Relaxed point defects in LiVAsO5 (P21/m)

Each is one defect in a periodic cell, named by the atoms that it adds and removes. Nearby atoms may have rearranged, and its site needn't be the most stable one. Unless it was free, the lattice is the bulk crystal's, which may come from another functional.

One O vacancy (As12Li12O59V12, net moment 12 μB), relaxed in r2SCAN+U:
95
Lattice="6.6483 -6.4467 4.786 6.6483 6.4467 4.786 -6.2847 19.3402 8.9631" pbc="T T T"
O 1.693 -0.217 1.283
V 1.622 1.611 1.933
O 3.14 -1.636 3.185
O 0.446 4.803 3.348
O -1.41 6.691 3.292
O 1.452 1.611 3.519
Li 0.139 6.448 4.581
O -0.175 8.059 5.807
O 5.433 -1.662 5.863
O 1.669 3.474 5.884
O 5.432 4.886 5.863
O 1.694 6.198 5.87
O 1.694 9.919 5.87
O 6.349 1.612 5.998
O 8.341 -3.006 6.07
O 8.217 -0.26 6.064
O 8.217 3.482 6.063
O 6.395 8.058 6.078
O 3.639 1.612 6.231
O 3.679 8.058 6.222
V 1.749 8.059 6.511
V 8.27 1.612 6.705
As 1.853 4.839 6.861
As 1.853 11.278 6.861
As 8.411 -1.611 7.052
As 5.051 1.612 7.104
As 8.411 4.834 7.051
As 5.048 8.059 7.156
V -1.363 11.284 7.24
V 5.168 4.841 7.447
V 5.168 11.276 7.447
O 3.256 4.829 7.749
O 3.256 11.288 7.748
O -1.311 13.141 7.874
O 9.788 -1.589 7.972
O 0.548 11.268 7.961
O 5.238 2.979 8.078
O 7.095 4.867 8.133
O 5.217 6.694 8.127
O 1.491 8.059 8.094
O 5.217 9.424 8.126
O 1.461 14.505 8.109
O 7.993 1.612 8.291
Li -6.263 19.329 8.961
Li 0.183 9.671 9.22
Li 0.215 12.883 9.195
Li 0.216 16.127 9.195
Li 6.788 3.223 9.366
Li 6.738 6.396 9.438
Li 6.735 9.722 9.439
O -0.98 17.721 10.251
O 5.57 4.829 10.438
O 1.771 9.918 10.443
O 5.57 11.288 10.439
O -0.061 14.505 10.407
O 1.799 12.646 10.456
O 1.799 16.364 10.455
O 6.448 8.059 10.582
O 8.318 6.197 10.67
O 3.725 8.059 10.808
O 3.769 14.505 10.774
V 1.773 8.059 11.088
V 1.858 14.505 11.096
V 8.37 8.059 11.31
As 1.97 11.274 11.424
As 1.971 17.737 11.423
As -1.585 20.952 11.401
As -1.352 14.505 11.529
As 5.134 8.059 11.682
As 5.16 14.505 11.681
V -1.229 17.756 11.848
V 5.285 11.28 12.027
O 3.378 11.268 12.305
O 3.379 17.744 12.304
O -1.181 19.594 12.427
O -1.18 22.309 12.428
O -1.168 15.871 12.501
O 0.692 11.276 12.553
O 0.693 17.734 12.552
O 5.338 9.423 12.661
O 7.196 11.296 12.747
O 5.305 13.146 12.675
O 1.624 14.506 12.694
O 5.305 15.865 12.674
O 1.562 20.951 12.688
Li 0.386 16.128 13.747
Li 0.371 19.418 13.67
Li 0.372 22.484 13.669
Li 6.831 12.893 14.006
O 5.667 17.736 15.038
O 8.419 12.646 15.228
O 6.523 14.505 15.17
O 3.898 20.952 15.414
V 5.419 17.701 16.635
O 5.48 19.586 17.287
